Relaxed structures: Fdd2 Au2O3(110) on F-43m GaAs(100)

2 cells of Au2O3(110) on 4 of GaAs(100), with [1-10] along [01-1]; the film is strained by +3.9% and −3.9% in the plane and +0.2% along its normal. The learned potential PET-MAD placed the film on the substrate, for up to three pairs of terminations. DFT then relaxed up to 6 Å on each side of the interface, with the rest of the substrate held and the rest of the film rigid, and the same atoms of each slab alone.

The interface (32 As, 48 Au, 32 Ga and 72 O atoms), relaxed in r2SCAN+rVV10:
184
Lattice="0 7.9899 0 -7.9899 0 0 0 0 60.48" pbc="T T F"
As -3.993 1.977 6.658
As -7.988 5.972 6.658
Ga -5.493 1.994 8.443
Ga -2.501 1.994 8.45
Ga -6.496 5.989 8.45
Ga -1.498 5.989 8.443
As -5.992 3.991 9.771
As -1.999 3.994 9.769
As -5.993 7.989 9.769
As -1.997 7.986 9.771
Ga 0 0.022 11.202
Ga -3.995 4.017 11.202
Ga -0.001 3.974 11.201
Ga -3.996 7.969 11.201
As -3.995 1.998 12.617
As 0 1.998 12.617
As -3.995 5.992 12.617
As 0 5.992 12.617
Ga -5.992 1.998 14.03
Ga -1.998 1.998 14.03
Ga -5.992 5.992 14.03
Ga -1.998 5.992 14.03
As -5.992 0 15.442
As -1.998 0 15.442
As -5.992 3.995 15.442
As -1.998 3.995 15.442
Ga -3.995 0 16.854
Ga 0 0 16.854
Ga -3.995 3.995 16.854
Ga 0 3.995 16.854
As -3.995 1.998 18.267
As 0 1.998 18.267
As -3.995 5.992 18.267
As 0 5.992 18.267
Ga -5.992 1.998 19.679
Ga -1.998 1.998 19.679
Ga -5.992 5.992 19.679
Ga -1.998 5.992 19.679
As -5.992 0 21.092
As -1.998 0 21.092
As -5.992 3.995 21.092
As -1.998 3.995 21.092
Ga -3.995 0 22.504
Ga 0 0 22.504
Ga -3.995 3.995 22.504
Ga 0 3.995 22.504
As -7.937 1.975 23.897
As -3.906 1.978 23.896
As -4.057 6.016 23.933
As -0.046 6.021 23.95
Ga -5.918 1.776 25.268
Ga -1.899 2.001 25.36
Ga -6.051 6.022 25.408
Ga -2.087 6.15 25.367
As -5.543 3.836 26.495
As -1.594 4.128 26.607
As -2.229 0.127 26.875
As -6.155 7.959 26.934
Ga -3.475 3.642 27.988
Ga -0.285 0.119 28.371
As -6.933 3.477 28.42
Ga -4.274 0.211 28.534
O -0.051 2.053 28.553
Ga -0.359 5.485 28.582
O -4.007 2.049 28.884
As -3.901 5.817 29.237
Au -1.398 3.077 29.848
Au -5.347 2.984 30.123
O -0.916 7.983 30.204
O -5.088 0.081 30.403
Au -1.78 6.14 30.659
Au -5.726 6.168 30.812
O -2.644 4.283 30.891
O -6.575 4.308 30.992
Au -7.862 0.571 31.915
O -4.399 2.518 31.938
O -0.368 2.472 31.897
Au -3.892 0.601 32.004
O -7.388 6.635 32.134
O -3.429 6.711 32.273
Au -7.018 3.684 32.816
Au -3 3.735 32.768
O -1.705 5.047 33.439
O -6.777 0.949 33.491
O -2.737 1.027 33.516
O -5.703 4.996 33.48
Au -7.004 6.278 34.16
Au -3.013 6.303 34.186
O -7.493 3.287 34.726
O -3.472 3.326 34.7
Au -4.03 1.422 34.929
Au -0.058 1.385 34.916
O -0.527 7.433 34.958
O -4.513 7.462 34.974
O -6.507 5.722 36.042
O -2.512 5.722 36.042
Au -6.033 3.769 36.088
Au -2.038 3.769 36.088
O -5.487 1.86 36.307
O -1.492 1.86 36.307
Au -5.009 6.896 36.83
Au -1.014 6.896 36.83
O -7.706 0.196 37.545
O -3.711 0.196 37.545
O -4.777 4.192 37.544
O -0.782 4.192 37.544
Au -5.008 1.487 38.258
Au -1.013 1.487 38.258
O -5.488 6.524 38.781
O -1.493 6.524 38.781
O -6.507 2.661 39.046
O -2.512 2.661 39.046
Au -6.033 4.615 39
Au -2.038 4.615 39
O -4.51 0.943 40.127
O -0.515 0.943 40.127
Au -4.036 6.979 40.173
Au -0.041 6.979 40.173
O -7.485 5.07 40.392
O -3.49 5.07 40.392
Au -7.006 2.117 40.915
Au -3.011 2.117 40.915
O -5.708 3.407 41.63
O -1.713 3.407 41.63
O -6.774 7.403 41.629
O -2.779 7.403 41.629
Au -7.006 4.698 42.343
Au -3.011 4.698 42.343
O -7.486 1.745 42.866
O -3.491 1.745 42.866
O -4.509 5.872 43.131
O -0.514 5.872 43.131
Au -4.035 7.825 43.085
Au -0.04 7.825 43.085
O -6.507 4.153 44.213
O -2.512 4.153 44.213
Au -6.033 2.2 44.258
Au -2.038 2.2 44.258
O -5.487 0.291 44.477
O -1.492 0.291 44.477
Au -5.009 5.327 45.001
Au -1.014 5.327 45.001
O -4.777 2.624 45.714
O -0.782 2.624 45.714
O -7.706 6.617 45.715
O -3.711 6.617 45.715
Au -5.008 7.909 46.428
Au -1.013 7.909 46.428
O -5.488 4.955 46.951
O -1.493 4.955 46.951
O -6.507 1.092 47.216
O -2.512 1.092 47.216
Au -6.033 3.046 47.17
Au -2.038 3.046 47.17
Au -4.036 5.411 48.344
Au -0.041 5.411 48.344
O -4.51 7.364 48.298
O -0.515 7.364 48.298
O -7.486 3.5 48.541
O -3.491 3.5 48.541
Au -7.007 0.53 49.103
Au -3.011 0.53 49.103
O -5.713 1.83 49.822
O -1.718 1.83 49.822
O -6.796 5.798 49.817
O -2.801 5.798 49.817
Au -7.016 3.151 50.465
Au -3.021 3.151 50.465
O -7.552 0.125 51.031
O -3.557 0.125 51.031
O -4.517 4.269 51.334
O -0.522 4.269 51.334
Au -4.123 6.227 51.257
Au -0.128 6.227 51.257
O -6.677 2.6 52.439
O -2.682 2.6 52.439
Au -6.147 0.5 52.482
Au -2.152 0.5 52.482
O -5.513 6.653 52.603
O -1.518 6.653 52.603
Au -4.674 2.9 52.864
Au -0.679 2.9 52.864
O -4.87 1.187 53.814
O -0.875 1.187 53.814

The strained slab of Fdd2 Au2O3(110) alone (48 Au and 72 O atoms), relaxed in r2SCAN+rVV10:
120
Lattice="0 7.9899 0 -7.9899 0 0 0 0 38.4" pbc="T T F"
O -3.317 2.644 6.863
O -1.229 0.841 7.177
Au -4.833 3.357 7.844
Au -1.743 2.558 8.023
O -0.754 7.878 8.088
O -5.1 7.971 8.348
Au -1.716 6.131 8.499
O -6.451 4.259 8.624
Au -5.798 6.172 8.642
O -2.441 4.277 8.769
O -0.305 2.424 9.504
Au -7.776 0.541 9.736
O -4.392 2.505 9.746
Au -3.919 0.561 9.812
O -7.402 6.621 10.032
O -3.474 6.673 10.089
Au -6.975 3.679 10.468
Au -2.968 3.721 10.599
O -6.71 0.992 11.304
O -2.709 1.019 11.312
O -5.699 4.942 11.252
O -1.686 5.014 11.306
Au -6.97 6.243 11.973
Au -2.999 6.292 11.989
O -7.452 3.299 12.449
O -3.472 3.316 12.518
Au -4.005 1.409 12.726
Au -0.021 1.401 12.704
O -0.47 7.429 12.766
O -4.492 7.451 12.769
O -6.486 5.71 13.838
O -2.491 5.71 13.838
Au -6.012 3.757 13.884
Au -2.017 3.757 13.884
O -5.466 1.848 14.103
O -1.471 1.848 14.103
Au -4.987 6.884 14.626
Au -0.993 6.884 14.626
O -7.684 0.184 15.341
O -3.689 0.184 15.341
O -4.756 4.18 15.34
O -0.761 4.18 15.34
Au -4.987 1.475 16.054
Au -0.992 1.475 16.054
O -5.467 6.512 16.577
O -1.472 6.512 16.577
O -6.486 2.649 16.842
O -2.491 2.649 16.842
Au -6.012 4.603 16.796
Au -2.017 4.603 16.796
O -4.489 0.93 17.923
O -0.494 0.93 17.923
Au -4.014 6.967 17.969
Au -0.02 6.967 17.969
O -7.464 5.058 18.188
O -3.469 5.058 18.188
Au -6.985 2.104 18.711
Au -2.99 2.104 18.711
O -5.687 3.395 19.426
O -1.692 3.395 19.426
O -6.753 7.391 19.425
O -2.758 7.391 19.425
Au -6.985 4.686 20.139
Au -2.99 4.686 20.139
O -7.465 1.733 20.662
O -3.47 1.733 20.662
O -4.488 5.859 20.927
O -0.493 5.859 20.927
Au -4.014 7.813 20.881
Au -0.019 7.813 20.881
O -6.486 4.141 22.009
O -2.491 4.141 22.009
Au -6.012 2.188 22.054
Au -2.017 2.188 22.054
O -5.466 0.279 22.274
O -1.471 0.279 22.274
Au -4.987 5.315 22.797
Au -0.993 5.315 22.797
O -4.756 2.612 23.51
O -0.761 2.612 23.51
O -7.684 6.605 23.511
O -3.689 6.605 23.511
Au -4.987 7.897 24.224
Au -0.992 7.897 24.224
O -5.467 4.943 24.747
O -1.472 4.943 24.747
O -6.486 1.08 25.012
O -2.491 1.08 25.012
Au -6.012 3.034 24.966
Au -2.017 3.034 24.966
Au -4.014 5.399 26.14
Au -0.02 5.399 26.14
O -4.489 7.352 26.094
O -0.494 7.352 26.094
O -7.464 3.488 26.337
O -3.47 3.488 26.337
Au -6.985 0.518 26.899
Au -2.99 0.518 26.899
O -5.692 1.818 27.618
O -1.697 1.818 27.618
O -6.774 5.786 27.613
O -2.779 5.786 27.613
Au -6.994 3.139 28.261
Au -2.999 3.139 28.261
O -7.531 0.113 28.827
O -3.536 0.113 28.827
O -4.496 4.257 29.13
O -0.5 4.257 29.13
Au -4.102 6.215 29.053
Au -0.107 6.215 29.053
O -6.655 2.588 30.235
O -2.66 2.588 30.235
Au -6.126 0.488 30.278
Au -2.131 0.488 30.278
O -5.492 6.641 30.399
O -1.497 6.641 30.399
Au -4.653 2.888 30.66
Au -0.658 2.888 30.66
O -4.849 1.175 31.61
O -0.854 1.175 31.61

The interface (32 As, 48 Au, 32 Ga and 72 O atoms), relaxed in r2SCAN+rVV10:
184
Lattice="0 7.9899 0 -7.9899 0 0 0 0 60.48" pbc="T T F"
Ga 0.001 -0.001 7.254
As -3.998 1.708 7.349
As -0.006 2.286 7.349
Ga -3.994 3.994 7.254
As -0.003 5.703 7.349
As -4.001 6.281 7.349
Ga -5.996 1.995 8.856
Ga -2.002 1.996 8.855
Ga -5.997 5.991 8.855
Ga -2.001 5.99 8.856
As -5.991 3.991 10.303
As -2 3.992 10.304
As -5.995 7.987 10.304
As -1.996 7.986 10.303
Ga -3.995 0 11.711
Ga 0 0 11.711
Ga -3.995 3.995 11.711
Ga 0 3.995 11.711
As -3.995 1.998 13.124
As 0 1.998 13.124
As -3.995 5.992 13.124
As 0 5.992 13.124
Ga -5.992 1.998 14.536
Ga -1.998 1.998 14.536
Ga -5.992 5.992 14.536
Ga -1.998 5.992 14.536
As -5.992 0 15.949
As -1.998 0 15.949
As -5.992 3.995 15.949
As -1.998 3.995 15.949
Ga -3.995 0 17.361
Ga 0 0 17.361
Ga -3.995 3.995 17.361
Ga 0 3.995 17.361
As -3.995 1.998 18.773
As 0 1.998 18.773
As -3.995 5.992 18.773
As 0 5.992 18.773
Ga -5.992 1.998 20.186
Ga -1.998 1.998 20.186
Ga -5.992 5.992 20.186
Ga -1.998 5.992 20.186
As -5.992 0 21.598
As -1.998 0 21.598
As -5.992 3.995 21.598
As -1.998 3.995 21.598
Ga -3.985 3.999 23.005
Ga -0.013 4.003 23.028
Ga -3.995 7.986 22.993
Ga -0.005 7.983 23.064
As -4.174 1.986 24.402
As -3.755 6.008 24.384
As -0.105 2.031 24.483
As -7.959 5.96 24.499
Ga -5.787 5.813 25.632
Ga -2.201 2.16 25.78
Ga -6.137 1.961 25.966
Ga -1.869 6.19 26.106
As -6.008 7.7 27.099
As -5.381 3.977 27.25
As -2.339 4.048 27.334
As -2.157 0.345 27.374
O -7.555 6.904 27.629
Ga -0.359 3.326 28.601
O -6.654 4.212 28.562
Ga -4.236 7.909 28.805
Au -0.476 1.006 29.105
Au -7.448 5.971 29.415
O -4.6 1.637 29.529
O -4.711 6.114 29.738
Au -2.893 2.698 29.987
Au -2.74 6.429 30.115
O -1.153 3.762 30.249
O -0.837 7.159 30.272
O -7.284 1.209 30.942
Au -5.327 0.876 31.283
O -7.185 5.356 31.279
Au -5.244 4.953 31.389
O -3.422 0.661 31.7
O -3.38 4.511 31.661
Au -0.449 3.988 32.102
Au -0.428 7.906 32.111
O -1.762 2.75 32.822
O -5.711 3.774 32.88
O -1.804 6.746 32.876
O -5.794 7.817 32.864
Au -3.046 0.11 33.568
Au -3.022 4.058 33.562
O -0.104 0.523 34.037
O -0.052 4.468 34.047
Au -6.187 1.097 34.282
Au -6.149 5.054 34.299
O -4.204 5.55 34.349
O -4.234 1.576 34.351
O -2.486 3.544 35.421
O -2.486 7.539 35.421
Au -0.533 3.07 35.467
Au -0.533 7.065 35.467
O -6.613 2.524 35.686
O -6.613 6.519 35.686
Au -3.66 2.045 36.209
Au -3.66 6.04 36.209
O -4.95 0.747 36.924
O -0.956 1.813 36.923
O -4.95 4.742 36.924
O -0.956 5.808 36.923
Au -6.241 2.045 37.637
Au -6.241 6.04 37.637
O -3.288 2.525 38.16
O -3.288 6.52 38.16
Au -1.379 3.069 38.379
O -7.415 3.543 38.425
Au -1.379 7.064 38.379
O -7.415 7.538 38.425
O -5.696 1.546 39.506
O -5.696 5.541 39.506
Au -3.743 1.072 39.552
Au -3.743 5.067 39.552
O -1.834 0.526 39.771
O -1.834 4.521 39.771
Au -6.87 0.048 40.294
Au -6.87 4.043 40.294
O -0.171 2.745 41.009
O -4.167 3.811 41.008
O -0.171 6.739 41.009
O -4.167 7.806 41.008
Au -1.462 0.047 41.722
Au -1.462 4.042 41.722
O -6.498 0.527 42.245
O -6.498 4.522 42.245
Au -4.589 1.072 42.464
O -2.635 1.546 42.51
Au -4.589 5.067 42.464
O -2.635 5.541 42.51
Au -6.954 3.07 43.637
O -0.917 3.544 43.592
Au -6.954 7.065 43.637
O -0.917 7.539 43.592
O -5.045 2.524 43.857
O -5.045 6.519 43.857
Au -2.091 2.045 44.38
Au -2.091 6.04 44.38
O -3.381 0.747 45.094
O -7.378 1.813 45.093
O -3.381 4.742 45.094
O -7.378 5.808 45.093
Au -4.673 2.045 45.807
Au -4.673 6.04 45.807
O -1.719 2.525 46.33
O -1.719 6.52 46.33
Au -7.8 3.069 46.549
Au -7.8 7.064 46.549
O -5.846 3.543 46.595
O -5.846 7.538 46.595
Au -2.175 1.072 47.723
O -4.128 1.546 47.677
Au -2.175 5.067 47.723
O -4.128 5.541 47.677
O -0.264 0.527 47.92
O -0.264 4.522 47.92
Au -5.284 0.048 48.482
Au -5.284 4.043 48.482
O -6.584 2.749 49.201
O -2.562 3.832 49.196
O -6.584 6.744 49.201
O -2.562 7.827 49.196
Au -7.904 0.057 49.844
Au -7.904 4.052 49.844
O -4.879 0.594 50.41
O -4.879 4.589 50.41
Au -2.991 1.16 50.636
Au -2.991 5.154 50.636
O -1.033 1.553 50.713
O -1.033 5.548 50.713
O -7.354 3.713 51.818
O -7.354 7.708 51.818
Au -5.254 3.183 51.861
Au -5.254 7.178 51.861
O -3.417 2.55 51.982
O -3.417 6.545 51.982
Au -7.654 1.711 52.243
Au -7.654 5.706 52.243
O -5.941 1.907 53.193
O -5.941 5.902 53.193
